Relaxed structures from a DFT study of CH2CCH2 adsorbed on Ir(111)

They can include metastable forms and reference structures, such as a clean host or a free molecule. Learned potentials proposed many of the starting structures, and made any amorphous part.

A slab (C3H4Ir96), relaxed in rev-vdW-DF2 with the first 64 atoms held:
103
Lattice="10.9144 0 0 -5.4572 9.4522 0 0 0 27.5" pbc="T T F"
Ir 1.364 0.788 6
Ir 4.093 0.788 6
Ir 6.822 0.788 6
Ir 9.55 0.788 6
Ir 0 3.151 6
Ir 2.729 3.151 6
Ir 5.457 3.151 6
Ir 8.186 3.151 6
Ir -1.364 5.514 6
Ir 1.364 5.514 6
Ir 4.093 5.514 6
Ir 6.822 5.514 6
Ir -2.729 7.877 6
Ir 0 7.877 6
Ir 2.729 7.877 6
Ir 5.457 7.877 6
Ir 0 0 8.228
Ir 2.729 0 8.228
Ir 5.457 0 8.228
Ir 8.186 0 8.228
Ir -1.364 2.363 8.228
Ir 1.364 2.363 8.228
Ir 4.093 2.363 8.228
Ir 6.822 2.363 8.228
Ir -2.729 4.726 8.228
Ir 0 4.726 8.228
Ir 2.729 4.726 8.228
Ir 5.457 4.726 8.228
Ir -4.093 7.089 8.228
Ir -1.364 7.089 8.228
Ir 1.364 7.089 8.228
Ir 4.093 7.089 8.228
Ir 0 1.575 10.456
Ir 2.729 1.575 10.456
Ir 5.457 1.575 10.456
Ir 8.186 1.575 10.456
Ir -1.364 3.938 10.456
Ir 1.364 3.938 10.456
Ir 4.093 3.938 10.456
Ir 6.822 3.938 10.456
Ir -2.729 6.301 10.456
Ir 0 6.301 10.456
Ir 2.729 6.301 10.456
Ir 5.457 6.301 10.456
Ir -4.093 8.665 10.456
Ir -1.364 8.665 10.456
Ir 1.364 8.665 10.456
Ir 4.093 8.665 10.456
Ir 1.364 0.788 12.684
Ir 4.093 0.788 12.684
Ir 6.822 0.788 12.684
Ir 9.55 0.788 12.684
Ir 0 3.151 12.684
Ir 2.729 3.151 12.684
Ir 5.457 3.151 12.684
Ir 8.186 3.151 12.684
Ir -1.364 5.514 12.684
Ir 1.364 5.514 12.684
Ir 4.093 5.514 12.684
Ir 6.822 5.514 12.684
Ir -2.729 7.877 12.684
Ir 0 7.877 12.684
Ir 2.729 7.877 12.684
Ir 5.457 7.877 12.684
Ir 2.743 0.012 14.91
Ir 5.46 0.013 14.911
Ir 6.81 2.348 14.919
Ir 1.385 2.356 14.907
Ir 4.099 2.365 14.928
Ir 9.553 2.355 14.909
Ir 0.008 4.713 14.895
Ir 2.743 4.712 14.908
Ir 5.457 4.711 14.909
Ir 8.181 4.712 14.895
Ir -1.364 7.091 14.891
Ir 1.367 7.085 14.904
Ir 4.099 7.081 14.893
Ir 6.823 7.083 14.903
Ir -5.446 9.45 14.897
Ir 2.732 9.449 14.894
Ir 0.018 1.56 17.085
Ir 8.208 1.562 17.081
Ir -1.361 3.93 17.081
Ir 1.341 3.942 17.063
Ir 6.849 3.934 17.075
Ir -2.72 6.281 17.08
Ir 0.004 6.284 17.078
Ir 2.736 6.31 17.074
Ir 5.473 6.303 17.079
Ir -1.357 8.604 17.054
Ir 1.395 8.632 17.077
Ir -4.084 8.652 17.085
Ir 4.109 8.656 17.078
Ir 2.712 1.543 17.219
Ir 5.506 1.534 17.194
Ir 4.087 3.99 17.153
C 3.884 2.052 18.814
C 3.841 3.463 19.2
C 4.951 1.203 19.268
H 4.741 0.139 19.431
H 2.868 3.821 19.555
H 4.668 3.806 19.838
H 5.667 1.625 19.986

A slab (C3H4Ir96), relaxed in rev-vdW-DF2 with the first 64 atoms held:
103
Lattice="10.9144 0 0 -5.4572 9.4522 0 0 0 27.5" pbc="T T F"
Ir 1.364 0.788 6
Ir 4.093 0.788 6
Ir 6.822 0.788 6
Ir 9.55 0.788 6
Ir 0 3.151 6
Ir 2.729 3.151 6
Ir 5.457 3.151 6
Ir 8.186 3.151 6
Ir -1.364 5.514 6
Ir 1.364 5.514 6
Ir 4.093 5.514 6
Ir 6.822 5.514 6
Ir -2.729 7.877 6
Ir 0 7.877 6
Ir 2.729 7.877 6
Ir 5.457 7.877 6
Ir 0 0 8.228
Ir 2.729 0 8.228
Ir 5.457 0 8.228
Ir 8.186 0 8.228
Ir -1.364 2.363 8.228
Ir 1.364 2.363 8.228
Ir 4.093 2.363 8.228
Ir 6.822 2.363 8.228
Ir -2.729 4.726 8.228
Ir 0 4.726 8.228
Ir 2.729 4.726 8.228
Ir 5.457 4.726 8.228
Ir -4.093 7.089 8.228
Ir -1.364 7.089 8.228
Ir 1.364 7.089 8.228
Ir 4.093 7.089 8.228
Ir 0 1.575 10.456
Ir 2.729 1.575 10.456
Ir 5.457 1.575 10.456
Ir 8.186 1.575 10.456
Ir -1.364 3.938 10.456
Ir 1.364 3.938 10.456
Ir 4.093 3.938 10.456
Ir 6.822 3.938 10.456
Ir -2.729 6.301 10.456
Ir 0 6.301 10.456
Ir 2.729 6.301 10.456
Ir 5.457 6.301 10.456
Ir -4.093 8.665 10.456
Ir -1.364 8.665 10.456
Ir 1.364 8.665 10.456
Ir 4.093 8.665 10.456
Ir 1.364 0.788 12.684
Ir 4.093 0.788 12.684
Ir 6.822 0.788 12.684
Ir 9.55 0.788 12.684
Ir 0 3.151 12.684
Ir 2.729 3.151 12.684
Ir 5.457 3.151 12.684
Ir 8.186 3.151 12.684
Ir -1.364 5.514 12.684
Ir 1.364 5.514 12.684
Ir 4.093 5.514 12.684
Ir 6.822 5.514 12.684
Ir -2.729 7.877 12.684
Ir 0 7.877 12.684
Ir 2.729 7.877 12.684
Ir 5.457 7.877 12.684
Ir 8.191 0.012 14.909
Ir 1.364 2.362 14.901
Ir 4.104 2.362 14.901
Ir 6.841 2.36 14.919
Ir 9.544 2.358 14.915
Ir -2.724 4.725 14.894
Ir 0.002 4.733 14.879
Ir 2.731 4.726 14.904
Ir 5.459 4.737 14.88
Ir -4.079 7.073 14.912
Ir -1.373 7.071 14.917
Ir 1.366 7.092 14.902
Ir 4.098 7.094 14.905
Ir -2.725 9.441 14.896
Ir 0.006 9.447 14.904
Ir 5.458 9.447 14.907
Ir 0.042 1.546 17.084
Ir 5.439 1.55 17.085
Ir 2.741 1.57 17.077
Ir -1.327 3.911 17.111
Ir 1.363 3.936 17.076
Ir 4.117 3.929 17.073
Ir 6.81 3.918 17.114
Ir 0.033 6.303 17.076
Ir 2.74 6.293 17.082
Ir 5.447 6.303 17.072
Ir -4.074 8.653 17.086
Ir -1.356 8.654 17.085
Ir 1.374 8.661 17.083
Ir 4.101 8.661 17.086
Ir 8.201 1.55 17.244
Ir -2.72 6.301 17.237
C 8.202 3.917 18.659
C 8.2 2.523 19.187
C -2.711 5.312 19.172
H 7.29 2.237 19.737
H 9.107 2.236 19.74
H -1.8 5.602 19.719
H 7.296 5.603 19.724
